Relaxed structures: In0.0625Ga0.9375Sb/Al0.0625Ga0.9375Sb on In0.1875Ga0.8125Sb(001)

Each layer is strained to the substrate's lattice, and an alloy is one quasirandom cell.

Bulk In0.0625Ga0.9375Sb, strained in its (001) plane (In0.0625Ga0.9375Sb), relaxed in r2SCAN+rVV10:
{"group": "Pmm2", "cell": {"a": 8.75, "b": 8.75, "c": 12.18}, "sites": [["Ga", "1a", 0, 0, 0.0624], ["Ga", "1a", 0, 0, 0.5625], ["Ga", "1b", 0, 0.5, 0.0628], ["Ga", "1b", 0, 0.5, 0.5627], ["Ga", "1c", 0.5, 0, 0.0622], ["Ga", "1c", 0.5, 0, 0.5623], ["Ga", "1d", 0.5, 0.5, 0.5624], ["Ga", "4i", 0.248, 0.2483, 0.8105], ["Ga", "4i", 0.2482, 0.2479, 0.3145], ["In", "1d", 0.5, 0.5, 0.0626], ["Sb", "2e", 0.2484, 0, 0.6855], ["Sb", "2e", 0.25, 0, 0.1874], ["Sb", "2f", 0.2401, 0.5, 0.194], ["Sb", "2f", 0.25, 0.5, 0.6874], ["Sb", "2g", 0, 0.2484, 0.4395], ["Sb", "2g", 0, 0.25, 0.9376], ["Sb", "2h", 0.5, 0.2402, 0.9311], ["Sb", "2h", 0.5, 0.25, 0.4375]]}

A superlattice of the two layers (2 Al, 44 Ga, 2 In and 48 Sb atoms), relaxed in r2SCAN:
96
Lattice="8.7497 0 0 0 8.7497 0 0 0 36.4182" pbc="T T T"
In 0 0 0.77
Ga 4.375 0 0.778
Ga 0 4.375 0.768
Ga 4.375 4.375 0.785
Sb 2.185 4.375 2.298
Sb 6.565 4.375 2.298
Sb 2.273 0 2.373
Sb 6.477 0 2.373
Ga 2.202 2.204 3.842
Ga 6.548 2.204 3.842
Ga 2.202 6.545 3.842
Ga 6.548 6.545 3.842
Sb 0 2.187 5.341
Sb 0 6.563 5.341
Sb 4.375 2.201 5.365
Sb 4.375 6.549 5.365
Ga 0 0 6.862
Ga 4.375 0 6.866
Ga 0 4.375 6.858
Ga 4.375 4.375 6.864
Sb 2.187 0 8.383
Sb 6.563 0 8.383
Sb 2.2 4.375 8.361
Sb 6.55 4.375 8.361
Ga 2.203 2.202 9.881
Ga 6.546 2.202 9.881
Ga 2.203 6.548 9.881
Ga 6.546 6.548 9.881
Sb 4.375 2.185 11.424
Sb 0 2.27 11.351
Sb 0 6.48 11.352
Sb 4.375 6.564 11.424
Ga 0 4.375 12.942
Ga 4.375 4.375 12.937
In 0 0 12.959
Ga 4.375 0 12.951
Sb 2.193 4.375 14.458
Sb 6.557 4.375 14.458
Sb 2.279 0 14.554
Sb 6.471 0 14.554
Ga 2.21 2.214 16.012
Ga 6.54 2.214 16.012
Ga 2.21 6.536 16.012
Ga 6.54 6.536 16.012
Sb 0 2.199 17.496
Sb 4.375 2.214 17.548
Sb 4.375 6.535 17.548
Sb 0 6.551 17.496
Al 0 0 19.016
Ga 4.375 0 19.026
Ga 0 4.375 19.021
Ga 4.375 4.375 19.077
Sb 2.193 0 20.542
Sb 6.557 0 20.542
Sb 2.175 4.375 20.555
Sb 6.575 4.375 20.555
Ga 2.186 2.185 22.059
Ga 6.564 2.185 22.059
Ga 2.186 6.564 22.059
Ga 6.564 6.564 22.059
Sb 0 2.184 23.567
Sb 4.375 2.189 23.565
Sb 0 6.565 23.567
Sb 4.375 6.561 23.565
Ga 0 0 25.075
Ga 4.375 0 25.074
Ga 0 4.375 25.073
Ga 4.375 4.375 25.074
Sb 2.185 0 26.58
Sb 6.565 0 26.58
Sb 2.189 4.375 26.581
Sb 6.561 4.375 26.581
Ga 2.186 2.187 28.088
Ga 6.564 2.187 28.088
Ga 2.186 6.563 28.088
Ga 6.564 6.563 28.088
Sb 0 2.192 29.601
Sb 4.375 2.178 29.591
Sb 0 6.558 29.601
Sb 4.375 6.572 29.591
Al 0 0 31.127
Ga 4.375 0 31.118
Ga 0 4.375 31.112
Ga 4.375 4.375 31.072
Sb 2.2 0 32.644
Sb 6.55 0 32.644
Sb 2.212 4.375 32.595
Sb 6.538 4.375 32.595
Ga 2.213 2.208 34.129
Ga 6.537 2.208 34.129
Ga 2.213 6.541 34.129
Ga 6.537 6.541 34.129
Sb 0 2.276 35.588
Sb 0 6.474 35.588
Sb 4.375 2.193 35.681
Sb 4.375 6.557 35.681
